Relaxed structures from a DFT study of interstitial H next to interstitial H in Cu2O (Pn-3m)

They can include metastable forms and reference structures, such as a clean host or a free molecule. Learned potentials proposed many of the starting structures, and made any amorphous part.

A periodic cell (Cu80H2O40, charge +1, net moment 1 μB), relaxed in HSE06:
122
Lattice="-8.5633 4.2816 8.5633 8.5633 -8.5633 4.2816 8.5633 4.2816 8.5633" pbc="T T T"
Cu 1.036 -1.136 1.109
O 2.156 -2.165 2.151
Cu 3.198 -1.088 3.226
Cu 1.107 1.12 3.176
O 4.303 -4.271 4.275
O 0.081 0.033 4.274
O 4.234 -0.021 4.317
Cu 5.375 -5.341 5.334
Cu 3.223 -3.218 5.35
Cu 7.52 -3.193 5.306
Cu -1.023 1.058 5.346
Cu 7.454 -7.521 5.382
Cu 1.106 -1.07 5.352
Cu 5.338 -1.075 5.358
Cu 3.178 1.076 5.361
O 6.438 -6.392 6.422
O 2.144 -2.166 6.431
O 6.457 -2.125 6.386
O -2.132 2.084 6.416
O 6.372 2.056 6.405
O 2.119 2.163 6.418
Cu 5.414 -3.242 7.417
Cu -1.104 3.221 7.434
Cu 7.503 -5.325 7.494
Cu 1.076 -3.246 7.488
Cu 9.604 -3.175 7.538
Cu 3.178 -1.078 7.51
Cu 7.488 -1.065 7.492
Cu -1.033 -1.038 7.535
Cu -3.192 1.043 7.512
Cu 5.287 1.035 7.505
Cu 1.065 1.099 7.499
Cu 7.407 3.106 7.515
Cu -5.359 3.171 7.494
Cu 3.197 3.209 7.493
O 4.393 -4.399 8.428
O 8.531 -4.247 8.589
O 0.034 0.034 8.603
O 4.178 0.034 8.606
O 8.536 -0.005 8.583
O 8.441 4.15 8.639
O 4.269 4.267 8.561
Cu 3.216 -3.474 9.477
Cu 0.975 -1.272 9.533
Cu 5.405 -5.429 9.581
Cu 9.616 -5.324 9.633
Cu 7.439 -3.168 9.638
Cu 11.795 -3.209 9.632
Cu 9.633 -1.056 9.637
Cu -1.074 1.099 9.632
Cu 7.491 1.085 9.647
Cu -3.239 3.234 9.609
Cu 5.351 3.23 9.642
Cu 1.014 3.357 9.553
Cu 5.257 -1.024 9.674
Cu 3.111 1.156 9.651
O 2.024 -2.517 10.568
O 6.351 -2.095 10.701
O 10.739 -2.11 10.681
O -2.16 2.165 10.678
O 6.465 2.207 10.703
O 2.094 2.373 10.669
H 2.165 -0.089 10.769
H 2.579 -1.949 11.126
Cu 9.618 -3.154 11.706
Cu 1.069 1.168 11.69
Cu 0.93 -3.481 11.753
Cu 5.308 -3.19 11.758
Cu 13.918 -3.234 11.782
Cu -1.052 -1.074 11.764
Cu 11.801 -1.055 11.767
Cu 7.455 -1.049 11.769
Cu -3.21 1.085 11.758
Cu 9.637 1.061 11.782
Cu -1.069 3.199 11.754
Cu 3.229 3.328 11.776
Cu 7.554 3.261 11.775
Cu -3.224 5.296 11.83
Cu 1.055 5.345 11.757
Cu 5.398 5.364 11.787
Cu 3.256 -0.076 11.854
Cu 5.546 1.204 11.939
O 8.499 -4.207 12.727
O 4.244 -4.264 12.816
O 0.03 0.049 12.767
O 8.541 0.01 12.838
O 0.006 4.256 12.825
O 4.36 4.284 12.88
O 4.547 0.199 13.137
Cu 1.108 -1.009 13.838
Cu 3.195 -3.182 13.882
Cu 7.476 -3.216 13.895
Cu 11.757 -3.21 13.883
Cu 9.61 -1.069 13.888
Cu 1.065 3.225 13.93
Cu -1.085 5.298 13.905
Cu 3.252 5.325 13.936
Cu 7.537 1.091 13.962
Cu 5.426 3.232 13.977
Cu 5.478 -1.065 14.081
Cu 3.35 1.203 14.14
O 10.665 -2.159 14.942
O 2.146 -2.081 14.924
O 2.146 6.364 14.994
O 6.47 -2.237 15.085
O 6.478 2.148 15.058
O 2.106 2.2 15.058
Cu 3.215 -1.055 16.044
Cu 11.809 -1.14 15.966
Cu 7.528 -1.124 16.114
Cu 5.398 1.076 16.123
Cu 3.209 3.242 16.118
Cu 1.06 5.32 16.071
O 4.291 -0.014 17.139
O 8.594 -0.027 17.152
O 4.323 4.274 17.171
Cu 9.633 -1.153 18.193
Cu 5.332 -1.113 18.2
Cu 7.499 1.029 18.21
Cu 5.383 3.189 18.231
Cu 3.238 5.341 18.218
O 6.45 2.105 19.29

A periodic cell (Cu80H2O40), relaxed in HSE06:
122
Lattice="-8.5633 4.2816 8.5633 8.5633 -8.5633 4.2816 8.5633 4.2816 8.5633" pbc="T T T"
Cu 1.057 -1.005 1.081
O 2.066 -2.116 2.167
Cu 3.179 -1.077 3.222
Cu 1.263 1.288 3.329
Cu -0.765 -0.463 3.428
O 4.306 -4.307 4.205
O 4.274 -0.033 4.291
O 0.314 0.364 4.622
Cu 7.561 -7.318 5.316
Cu 5.384 -5.305 5.327
Cu 3.202 -3.305 5.286
Cu 7.527 -3.189 5.322
Cu 5.354 -1.103 5.345
Cu 3.258 1.063 5.391
Cu 1.166 -1.029 5.465
Cu -0.998 1.264 5.557
O 6.464 -6.31 6.437
O 2.093 -2.324 6.38
O 6.433 -2.168 6.408
O 2.19 2.128 6.472
O 6.401 2.127 6.522
O -2.233 2.216 6.529
Cu 3.143 -1.218 7.417
Cu 7.561 -5.281 7.504
Cu 1.013 -3.317 7.493
Cu 5.353 -3.247 7.458
Cu 9.694 -3.183 7.484
Cu -1.085 -1.071 7.463
Cu 7.511 -1.106 7.474
Cu 5.295 0.982 7.476
Cu 1.097 1.072 7.536
Cu -5.399 3.172 7.52
Cu 3.225 3.244 7.497
Cu 7.479 3.247 7.535
Cu -3.281 1.097 7.557
Cu -1.09 3.235 7.57
O 4.268 -4.314 8.518
O 4.197 -0.15 8.466
O -0.021 -0.01 8.548
O 8.668 -4.265 8.58
O 8.54 -0.021 8.576
O -4.328 4.222 8.603
O 0.048 4.264 8.602
Cu 5.23 -1.346 9.506
Cu 5.303 -5.344 9.649
Cu 3.188 -3.257 9.59
Cu 7.52 -3.28 9.636
Cu 11.806 -3.204 9.629
Cu 1.051 -1.089 9.599
Cu 9.617 -1.091 9.625
Cu 7.101 0.519 9.648
Cu 3.198 0.979 9.564
Cu -1.056 1.075 9.632
Cu 1.145 3.195 9.647
Cu 5.459 3.691 9.616
Cu 9.723 -5.323 9.682
Cu -3.219 3.192 9.665
H 5.713 1.05 10.138
O 2.128 -2.17 10.647
O 6.37 -2.289 10.682
O 10.686 -2.163 10.681
O 2.26 2.134 10.678
O -2.099 2.158 10.711
O 6.773 3.03 10.729
H 6.462 2.177 11.06
Cu 5.269 0.44 11.473
Cu 1.065 -3.205 11.74
Cu 13.905 -3.11 11.72
Cu 7.445 -1.191 11.748
Cu 11.766 -1.083 11.726
Cu -1.031 -1.012 11.747
Cu -3.185 1.077 11.745
Cu 1.147 1.107 11.741
Cu 3.284 3.242 11.749
Cu 5.313 -3.318 11.788
Cu 9.638 -3.227 11.776
Cu 3.153 -1.157 11.806
Cu 9.57 1.058 11.764
Cu -1.056 3.228 11.801
Cu -3.209 5.31 11.798
Cu 1.03 5.363 11.799
Cu 5.363 5.488 11.801
O -0.001 -4.216 12.845
O 12.78 -4.135 12.772
O 8.483 -0.04 12.781
O 0.048 0.061 12.8
O 4.31 4.342 12.826
O 4.231 -0.117 12.908
O -0.026 4.309 12.892
Cu 3.217 -3.202 13.921
Cu 7.519 -3.249 13.941
Cu 11.706 -3.136 13.892
Cu 9.556 -1.077 13.882
Cu 1.115 -0.997 13.88
Cu 3.226 1.063 13.913
Cu 7.456 1.056 13.857
Cu 1.076 3.236 13.917
Cu 5.367 3.265 13.893
Cu 3.203 5.352 13.913
Cu 5.34 -1.15 13.958
Cu -1.095 5.362 13.986
O 2.227 -2.025 14.944
O 6.424 2.156 14.924
O 6.433 -2.199 15.009
O 10.62 -2.121 14.984
O 2.172 2.169 14.953
O 2.114 6.387 14.998
Cu 11.735 -1.088 16.034
Cu 5.391 1.094 16.04
Cu 7.467 -1.115 16.088
Cu 3.3 -1.005 16.058
Cu 3.203 3.23 16.057
Cu 1.03 5.35 16.084
O 4.369 0.028 17.159
O 8.514 -0.047 17.169
O 4.217 4.298 17.171
Cu 9.599 -1.105 18.229
Cu 7.484 1.084 18.203
Cu 5.343 3.249 18.193
Cu 3.139 5.372 18.231
Cu 5.382 -1.072 18.258
O 6.456 2.211 19.241

A periodic cell (Cu80H2O40), relaxed in HSE06:
122
Lattice="-8.5633 4.2816 8.5633 8.5633 -8.5633 4.2816 8.5633 4.2816 8.5633" pbc="T T T"
Cu 1.025 -1.031 1.104
O 2.071 -2.128 2.158
Cu 3.175 -1.073 3.209
Cu 1.249 1.287 3.298
O 4.303 -4.295 4.215
O 8.509 -8.533 4.328
O 4.267 -0.014 4.269
O 0.313 0.384 4.607
Cu 5.366 -5.304 5.342
Cu 3.188 -3.297 5.288
Cu 7.503 -3.214 5.294
Cu 5.329 -1.106 5.317
Cu 7.498 -7.375 5.375
Cu 3.254 1.07 5.384
Cu 1.157 -1.013 5.455
Cu -0.988 1.289 5.566
O 2.07 -2.317 6.374
O 6.383 -2.209 6.366
O 6.426 -6.313 6.468
O 2.193 2.13 6.478
O 6.392 2.111 6.51
O -2.237 2.228 6.534
Cu 9.721 -3.211 7.45
Cu 3.119 -1.22 7.419
Cu 7.538 -1.197 7.392
Cu 7.552 -5.287 7.507
Cu 0.988 -3.308 7.487
Cu 5.312 -3.256 7.458
Cu -1.078 -1.064 7.473
Cu 5.277 0.963 7.453
Cu 1.103 1.068 7.542
Cu -5.397 3.211 7.535
Cu 3.229 3.235 7.516
Cu -3.279 1.096 7.557
Cu -1.096 3.242 7.581
Cu 7.446 3.215 7.561
O 4.231 -4.294 8.55
O 4.18 -0.157 8.464
O 8.633 -0.162 8.475
O 8.686 -4.275 8.558
O -0.002 -0.02 8.563
O -4.302 4.246 8.602
O 0.034 4.267 8.622
Cu 5.22 -1.348 9.505
Cu 7.198 0.427 9.497
Cu 7.537 -3.291 9.614
Cu 3.159 -3.241 9.635
Cu 11.828 -3.231 9.633
Cu 9.682 -1.173 9.6
Cu 1.051 -1.099 9.639
Cu 3.205 0.985 9.568
Cu -1.048 1.067 9.633
Cu 5.285 -5.326 9.666
Cu 9.73 -5.327 9.677
Cu -3.208 3.199 9.662
Cu 1.14 3.199 9.657
Cu 5.322 3.662 9.791
H 5.873 1.059 9.935
O 6.391 -2.287 10.652
O 2.106 -2.171 10.721
O 10.724 -2.204 10.713
O 2.268 2.143 10.68
O -2.098 2.152 10.705
H 6.837 2.188 10.723
O 6.427 2.973 11.108
Cu 5.379 0.546 11.336
Cu 7.451 -1.18 11.724
Cu 11.782 -1.095 11.745
Cu -1.039 -1.027 11.75
Cu -3.187 1.077 11.742
Cu 1.153 1.106 11.733
Cu 5.332 -3.297 11.775
Cu 1.028 -3.219 11.801
Cu 9.645 -3.245 11.798
Cu 13.906 -3.135 11.756
Cu 3.203 -1.101 11.769
Cu 9.562 1.058 11.75
Cu -1.056 3.226 11.793
Cu 3.248 3.272 11.778
Cu -3.228 5.336 11.767
Cu 1.02 5.372 11.796
Cu 5.303 5.532 11.854
Cu 7.677 3.814 12.113
O 12.785 -4.157 12.81
O 4.321 -0.013 12.782
O 8.474 -0.03 12.772
O 0.048 0.055 12.782
O -0.023 4.301 12.887
O 4.258 4.378 12.875
Cu 3.281 1.092 13.837
Cu 3.232 -3.181 13.906
Cu 7.495 -3.227 13.934
Cu 11.697 -3.134 13.904
Cu 5.356 -1.083 13.876
Cu 9.544 -1.066 13.877
Cu 1.118 -0.996 13.86
Cu 7.46 1.071 13.864
Cu 1.092 3.217 13.895
Cu 5.336 3.301 13.932
Cu 3.164 5.401 13.948
Cu -1.101 5.351 13.973
O 2.223 -2.023 14.924
O 2.2 2.14 14.917
O 6.426 2.179 14.927
O 6.391 -2.161 14.967
O 10.608 -2.105 14.985
O 2.088 6.451 15.021
Cu 3.304 -1.003 16.031
Cu 5.395 1.102 16.028
Cu 3.222 3.208 16.033
Cu 1.063 5.313 16.048
Cu 7.435 -1.099 16.06
Cu 11.708 -1.068 16.051
O 4.378 0.018 17.135
O 8.481 -0.04 17.155
O 4.221 4.283 17.162
Cu 5.381 -1.083 18.243
Cu 9.567 -1.074 18.231
Cu 7.462 1.079 18.209
Cu 5.337 3.236 18.199
Cu 3.147 5.359 18.223
O 6.436 2.193 19.261

A periodic cell (Cu80H2O40, charge +1, net moment 1 μB), relaxed in DD-r2SCAN (12.1% exact exchange):
122
Lattice="-8.4975 4.2487 8.4975 8.4975 -8.4975 4.2487 8.4975 4.2487 8.4975" pbc="T T T"
Cu 1.015 -1.131 1.11
O 2.146 -2.15 2.128
Cu 1.087 1.11 3.145
Cu 3.172 -1.072 3.195
O 4.268 -4.216 4.234
O 0.086 0.018 4.238
O 4.186 0.001 4.279
Cu 5.329 -5.279 5.289
Cu 3.202 -3.176 5.312
Cu 7.454 -3.139 5.268
Cu 1.104 -1.064 5.321
Cu 5.286 -1.04 5.313
Cu -1.008 1.03 5.31
Cu 3.13 1.081 5.321
Cu 7.378 -7.454 5.352
O 6.4 -2.077 6.335
O 6.32 2.047 6.343
O 6.379 -6.319 6.377
O 2.14 -2.138 6.4
O -2.119 2.039 6.367
O 2.069 2.145 6.376
Cu 7.448 -5.263 7.433
Cu 5.379 -3.203 7.355
Cu 7.424 -1.035 7.443
Cu 5.241 1.046 7.443
Cu -5.313 3.115 7.446
Cu -1.114 3.193 7.365
Cu 3.148 3.19 7.434
Cu 1.091 -3.204 7.465
Cu 9.541 -3.14 7.458
Cu -0.989 -1.062 7.517
Cu 3.16 -1.046 7.466
Cu -3.164 1.007 7.462
Cu 1.054 1.066 7.464
Cu 7.332 3.083 7.464
O 4.382 -4.373 8.35
O 8.473 -4.191 8.515
O 8.455 0.011 8.538
O 4.135 0.077 8.547
O 0.088 -0.025 8.589
O 8.348 4.111 8.594
Cu 3.228 -3.475 9.426
Cu 5.373 -5.405 9.501
Cu 7.374 -3.129 9.55
Cu 3.087 1.256 9.538
Cu -3.208 3.199 9.529
Cu 0.977 3.379 9.457
Cu 9.529 -5.275 9.556
Cu 11.701 -3.185 9.55
Cu 1.075 -1.265 9.565
Cu 5.199 -0.99 9.599
Cu 9.557 -1.04 9.565
Cu -1.039 1.06 9.559
Cu 7.405 1.089 9.591
Cu 5.281 3.215 9.577
O 2.092 -2.548 10.577
O 6.278 -2.081 10.603
O 10.664 -2.086 10.592
H 2.024 -0.06 10.589
O -2.125 2.14 10.575
O 6.376 2.192 10.642
O 2.057 2.432 10.578
H 2.681 -2.052 11.172
Cu 9.529 -3.112 11.598
Cu 1.013 1.258 11.607
Cu -1.054 3.179 11.649
Cu 0.935 -3.485 11.698
Cu 5.27 -3.186 11.664
Cu 13.812 -3.204 11.694
Cu -1.04 -1.05 11.689
Cu 7.373 -1.038 11.662
Cu 11.713 -1.036 11.672
Cu 3.125 -0.057 11.664
Cu -3.179 1.087 11.654
Cu 9.558 1.059 11.683
Cu 7.478 3.228 11.694
Cu 3.205 3.341 11.68
Cu -3.208 5.275 11.736
Cu 1.039 5.33 11.661
Cu 5.367 5.327 11.702
Cu 5.453 1.15 11.831
O 8.395 -4.145 12.599
O 4.207 -4.245 12.722
O 12.717 -4.25 12.735
O 8.454 0.018 12.718
O 0.022 0.088 12.667
O 0.006 4.235 12.717
O 4.356 4.238 12.789
O 4.431 0.102 12.952
Cu 1.086 -0.978 13.723
Cu 3.16 -3.178 13.785
Cu 7.394 -3.165 13.777
Cu 11.654 -3.16 13.763
Cu 9.521 -1.04 13.767
Cu 1.066 3.203 13.802
Cu -1.076 5.265 13.79
Cu 3.245 5.261 13.836
Cu 5.395 -1.085 13.938
Cu 7.469 1.079 13.85
Cu 5.4 3.182 13.878
Cu 3.311 1.142 13.984
O 2.106 -2.066 14.791
O 10.571 -2.115 14.817
O 2.109 2.173 14.906
O 2.136 6.287 14.881
O 6.413 -2.19 14.974
O 6.444 2.122 14.966
Cu 11.723 -1.12 15.83
Cu 3.171 -1.051 15.903
Cu 7.476 -1.095 15.996
Cu 5.351 1.055 15.994
Cu 3.195 3.196 15.98
Cu 1.048 5.27 15.957
O 4.242 -0.023 16.993
O 8.549 -0.025 17.036
O 4.29 4.213 17.046
Cu 5.279 -1.104 18.05
Cu 9.573 -1.159 18.06
Cu 7.48 1.032 18.093
Cu 5.354 3.15 18.099
Cu 3.217 5.288 18.076
O 6.421 2.088 19.157

A periodic cell (Cu80H2O40), relaxed in DD-r2SCAN (12.1% exact exchange):
122
Lattice="-8.4975 4.2487 8.4975 8.4975 -8.4975 4.2487 8.4975 4.2487 8.4975" pbc="T T T"
Cu 1.051 -1.025 1.098
O 2.089 -2.111 2.149
Cu 3.174 -1.049 3.188
Cu 1.256 1.327 3.279
Cu -0.83 -0.455 3.654
O 4.303 -4.296 4.176
O 4.244 0.017 4.236
O 0.356 0.485 4.637
Cu 3.159 -3.313 5.212
Cu 7.439 -3.188 5.245
Cu 5.348 -5.293 5.312
Cu 5.293 -1.088 5.268
Cu 3.24 1.096 5.35
Cu 7.448 -7.35 5.365
Cu 1.151 -0.974 5.412
Cu -0.98 1.344 5.565
O 2.001 -2.356 6.257
O 6.329 -2.193 6.314
O 6.399 -6.281 6.447
O 6.342 2.077 6.462
O -2.264 2.239 6.508
O 2.195 2.151 6.452
Cu 3.044 -1.277 7.305
Cu 7.474 -1.18 7.334
Cu 5.191 0.911 7.327
Cu 5.252 -3.24 7.383
Cu 9.645 -3.174 7.383
Cu -1.064 -1.055 7.438
Cu 7.506 -5.235 7.467
Cu -3.271 1.078 7.513
Cu 1.103 1.085 7.497
Cu -5.359 3.179 7.472
Cu -1.113 3.241 7.537
Cu 3.268 3.173 7.524
Cu 7.395 3.166 7.512
O 4.084 -0.199 8.33
O 8.513 -0.123 8.438
O 4.167 -4.277 8.453
O 8.627 -4.217 8.506
O 0.009 -0.012 8.504
O -4.265 4.216 8.517
O 0.033 4.246 8.561
O 4.313 4.237 8.587
O 8.447 4.259 8.558
Cu 7 0.515 9.3
Cu 5.136 -1.332 9.395
Cu 3.131 0.939 9.448
Cu 3.117 -3.227 9.547
Cu 7.469 -3.236 9.534
Cu 9.573 -1.136 9.535
Cu 5.209 -5.283 9.585
Cu 9.674 -5.243 9.628
Cu 11.727 -3.206 9.566
Cu 1.043 -1.096 9.575
Cu -1.037 1.065 9.564
Cu -3.181 3.184 9.583
Cu 1.137 3.177 9.575
H 5.693 1.233 9.673
Cu 5.394 3.49 9.874
O 6.311 -2.233 10.537
O 2.094 -2.161 10.649
O 10.626 -2.174 10.619
O -2.081 2.145 10.624
O 2.259 2.118 10.579
H 7.051 2.114 10.772
Cu 5.263 0.662 11.084
O 6.505 2.784 11.209
Cu 3.197 -1.062 11.648
Cu 7.35 -1.104 11.579
Cu 1.143 1.098 11.626
Cu 1.02 -3.203 11.722
Cu 5.28 -3.25 11.663
Cu 9.57 -3.213 11.705
Cu 13.832 -3.192 11.744
Cu 11.704 -1.107 11.651
Cu -1.047 -1.04 11.664
Cu 9.523 1.043 11.666
Cu -3.146 1.059 11.651
Cu -1.041 3.215 11.696
Cu 3.235 3.229 11.679
Cu -3.211 5.324 11.652
Cu 1.026 5.329 11.664
Cu 5.283 5.461 11.775
O 4.325 0.06 12.597
O 8.396 -0.018 12.651
O 0.035 0.059 12.663
O -0.007 4.287 12.772
O 4.234 4.32 12.781
Cu 9.466 -1.079 13.719
Cu 1.11 -0.974 13.729
Cu 5.319 -1.018 13.704
Cu 3.273 1.109 13.679
Cu 7.425 -3.177 13.812
Cu 11.674 -3.189 13.812
Cu 3.213 -3.146 13.774
Cu 7.415 1.051 13.789
Cu 1.087 3.198 13.775
Cu 3.139 5.341 13.839
Cu 5.293 3.274 13.867
Cu -1.086 5.315 13.854
O 6.312 -2.107 14.809
O 10.543 -2.121 14.797
O 2.215 -1.989 14.78
O 2.187 2.115 14.777
O 6.385 2.156 14.842
O 2.068 6.382 14.907
Cu 7.359 -1.081 15.917
Cu 11.61 -1.088 15.882
Cu 3.282 -0.985 15.894
Cu 9.447 0.932 15.903
Cu 5.353 1.089 15.926
Cu 3.197 3.165 15.901
Cu 1.03 5.275 15.936
O 8.4 -0.057 17.033
O 4.337 0.012 17.018
O 4.189 4.215 17.04
Cu 5.336 -1.084 18.113
Cu 9.487 -1.082 18.094
Cu 7.389 1.047 18.094
Cu 5.284 3.172 18.083
Cu 3.135 5.301 18.086
O 6.357 2.131 19.154

A periodic cell (Cu80H2O40, charge +1, net moment 1 μB), relaxed in r2SCAN:
122
Lattice="-8.4939 4.2469 8.4939 8.4939 -8.4939 4.2469 8.4939 4.2469 8.4939" pbc="T T T"
Cu 1.012 -1.12 1.113
O 2.15 -2.144 2.12
Cu 1.083 1.112 3.141
Cu 3.174 -1.067 3.19
O 4.261 -4.205 4.231
O 0.091 0.013 4.234
O 4.18 0.006 4.282
Cu 5.323 -5.265 5.29
Cu 3.203 -3.163 5.314
Cu 7.449 -3.13 5.271
Cu 1.11 -1.059 5.324
Cu 5.283 -1.029 5.318
Cu -1.005 1.018 5.308
Cu 3.126 1.087 5.324
Cu 7.366 -7.437 5.358
O 6.404 -2.059 6.338
O 6.323 2.053 6.346
O 6.369 -6.302 6.386
O 2.148 -2.125 6.406
O -2.125 2.017 6.366
O 2.061 2.149 6.377
Cu 7.45 -5.25 7.431
Cu 5.388 -3.19 7.356
Cu 9.551 -3.137 7.435
Cu 5.245 1.055 7.449
Cu -5.31 3.088 7.444
Cu -1.126 3.184 7.354
Cu 3.14 3.195 7.439
Cu 1.105 -3.191 7.478
Cu -0.981 -1.075 7.521
Cu 3.167 -1.029 7.471
Cu 7.426 -1.022 7.45
Cu -3.168 0.984 7.462
Cu 1.055 1.061 7.466
Cu 7.326 3.093 7.471
O 4.396 -4.367 8.348
O 8.483 -4.177 8.503
O -4.291 4.23 8.47
O 0.097 -0.038 8.591
O 8.448 0.024 8.554
O 4.135 0.096 8.553
O 8.337 4.124 8.601
Cu 3.242 -3.482 9.438
Cu 0.963 3.387 9.439
Cu 5.373 -5.412 9.499
Cu 9.53 -5.268 9.545
Cu 11.698 -3.19 9.544
Cu 7.378 -3.121 9.537
Cu 3.106 1.32 9.518
Cu -3.207 3.182 9.524
Cu 1.086 -1.281 9.566
Cu 5.199 -0.979 9.599
Cu 9.556 -1.037 9.564
Cu -1.031 1.049 9.558
Cu 7.388 1.101 9.599
Cu 5.258 3.226 9.585
O 2.111 -2.558 10.589
O 6.268 -2.092 10.593
O 10.666 -2.086 10.584
H 1.978 -0.071 10.569
O -2.117 2.134 10.57
O 2.044 2.461 10.572
O 6.35 2.196 10.651
H 2.691 -2.029 11.181
Cu 9.521 -3.107 11.582
Cu 7.363 -1.044 11.647
Cu 3.084 -0.06 11.63
Cu -3.178 1.088 11.647
Cu 0.986 1.304 11.616
Cu -1.046 3.177 11.643
Cu 0.944 -3.49 11.7
Cu 5.281 -3.219 11.655
Cu 13.806 -3.196 11.692
Cu -1.045 -1.045 11.692
Cu 11.709 -1.034 11.668
Cu 9.556 1.066 11.67
Cu 7.467 3.225 11.695
Cu 3.199 3.362 11.667
Cu -3.207 5.273 11.734
Cu 1.037 5.347 11.662
Cu 5.37 5.323 11.705
Cu 5.436 1.12 11.82
O 8.377 -4.138 12.575
O 12.702 -4.229 12.732
O 8.447 0.02 12.693
O 0.012 0.098 12.664
O 0.006 4.245 12.711
O 4.37 4.218 12.787
O 4.41 0.044 12.912
Cu 1.081 -0.968 13.714
Cu 3.155 -3.207 13.793
Cu 7.383 -3.164 13.764
Cu 11.643 -3.134 13.758
Cu 9.513 -1.027 13.753
Cu 7.465 1.072 13.836
Cu 1.077 3.2 13.777
Cu 3.254 5.236 13.832
Cu -1.069 5.272 13.789
Cu 5.383 -1.115 13.92
Cu 5.405 3.153 13.874
Cu 3.318 1.104 13.958
O 2.1 -2.07 14.773
O 10.561 -2.089 14.814
O 2.126 2.16 14.868
O 2.138 6.262 14.868
O 6.415 -2.192 14.973
O 6.449 2.102 14.97
Cu 11.723 -1.101 15.823
Cu 3.164 -1.06 15.887
Cu 7.479 -1.094 15.991
Cu 5.347 1.036 15.986
Cu 3.198 3.177 15.959
Cu 1.047 5.261 15.954
O 4.233 -0.037 16.983
O 8.556 -0.028 17.029
O 4.28 4.19 17.042
Cu 5.273 -1.109 18.046
Cu 9.576 -1.168 18.05
Cu 7.498 1.036 18.091
Cu 5.354 3.137 18.094
Cu 3.215 5.28 18.065
O 6.426 2.083 19.152

A periodic cell (Cu80H2O40), relaxed in r2SCAN:
122
Lattice="-8.4939 4.2469 8.4939 8.4939 -8.4939 4.2469 8.4939 4.2469 8.4939" pbc="T T T"
Cu 1.094 -1.014 1.1
O 2.118 -2.108 2.16
Cu 3.202 -1.038 3.189
Cu 1.26 1.346 3.261
Cu -0.794 -0.47 3.716
O 4.32 -4.325 4.176
O 4.26 0.041 4.234
O 0.384 0.537 4.654
Cu 3.16 -3.339 5.195
Cu 5.355 -5.324 5.32
Cu 7.431 -3.178 5.253
Cu 5.305 -1.072 5.264
Cu 3.247 1.129 5.341
Cu 7.452 -7.381 5.386
Cu 1.165 -0.951 5.406
Cu -0.981 1.369 5.566
O 1.979 -2.381 6.216
O 6.33 -2.176 6.326
O 2.199 2.183 6.448
O 6.408 -6.304 6.464
O 6.348 2.074 6.453
O -2.283 2.243 6.508
Cu 3.023 -1.307 7.269
Cu 5.167 0.893 7.265
Cu 5.242 -3.234 7.377
Cu 9.619 -3.151 7.375
Cu 7.454 -1.135 7.351
Cu 7.497 -5.226 7.471
Cu -1.065 -1.057 7.458
Cu -3.273 1.063 7.51
Cu 1.102 1.115 7.493
Cu -5.353 3.169 7.458
Cu -1.121 3.246 7.528
Cu 7.411 3.156 7.506
Cu 3.303 3.144 7.551
O 4.047 -0.201 8.279
O 4.15 -4.287 8.429
O 8.607 -4.191 8.505
O 0.012 0.006 8.499
O 8.445 -0.039 8.467
O -4.25 4.209 8.496
O 0.042 4.248 8.54
O 8.46 4.247 8.562
O 4.397 4.124 8.655
Cu 6.881 0.619 9.241
Cu 5.111 -1.304 9.366
Cu 3.078 0.913 9.418
Cu 3.107 -3.226 9.524
Cu 7.45 -3.199 9.525
Cu 9.518 -1.076 9.533
Cu 5.188 -5.286 9.571
Cu 9.67 -5.201 9.63
Cu 11.688 -3.187 9.555
Cu 1.038 -1.087 9.571
Cu -1.038 1.073 9.566
H 5.572 1.385 9.602
Cu -3.171 3.187 9.577
Cu 1.142 3.177 9.558
Cu 5.477 3.362 9.962
O 6.286 -2.193 10.518
O 2.091 -2.16 10.636
O 10.589 -2.133 10.588
O -2.081 2.149 10.631
O 2.25 2.11 10.571
H 7.149 1.982 10.941
Cu 5.173 0.71 10.997
O 6.572 2.656 11.35
Cu 5.277 -3.233 11.643
Cu 7.328 -1.059 11.554
Cu 11.689 -1.1 11.634
Cu 3.195 -1.048 11.629
Cu 1.127 1.098 11.619
Cu -3.197 5.337 11.629
Cu 1.054 5.323 11.62
Cu 1.022 -3.203 11.714
Cu 9.555 -3.194 11.675
Cu -1.068 -1.053 11.67
Cu -3.136 1.048 11.656
Cu 9.569 1.027 11.681
Cu -1.033 3.226 11.688
Cu 3.239 3.209 11.674
Cu 13.849 -3.254 11.795
Cu 5.298 5.416 11.777
O 8.395 -0.01 12.646
O 4.328 0.086 12.565
O 0.014 0.062 12.655
O 0.011 4.307 12.746
O 4.244 4.285 12.788
Cu 3.22 -3.146 13.746
Cu 9.479 -1.1 13.678
Cu 1.107 -0.968 13.706
Cu 5.323 -0.999 13.668
Cu 3.263 1.113 13.656
Cu 11.732 -3.258 13.81
Cu 7.432 -3.167 13.789
Cu 7.433 1.015 13.846
Cu 1.086 3.209 13.76
Cu -1.071 5.328 13.83
Cu 3.144 5.321 13.827
Cu 5.288 3.267 13.917
O 10.577 -2.152 14.731
O 2.221 -1.983 14.746
O 6.315 -2.09 14.777
O 2.177 2.116 14.76
O 6.385 2.136 14.873
O 2.071 6.368 14.889
Cu 11.618 -1.114 15.837
Cu 7.356 -1.064 15.896
Cu 3.271 -0.987 15.884
Cu 9.429 0.923 15.884
Cu 3.195 3.156 15.888
Cu 1.002 5.303 15.935
Cu 5.339 1.079 15.952
O 8.39 -0.051 17.037
O 4.307 0.006 17.032
O 4.19 4.194 17.037
Cu 5.323 -1.084 18.116
Cu 9.484 -1.083 18.085
Cu 7.373 1.037 18.111
Cu 5.266 3.144 18.097
Cu 3.147 5.294 18.08
O 6.325 2.099 19.181
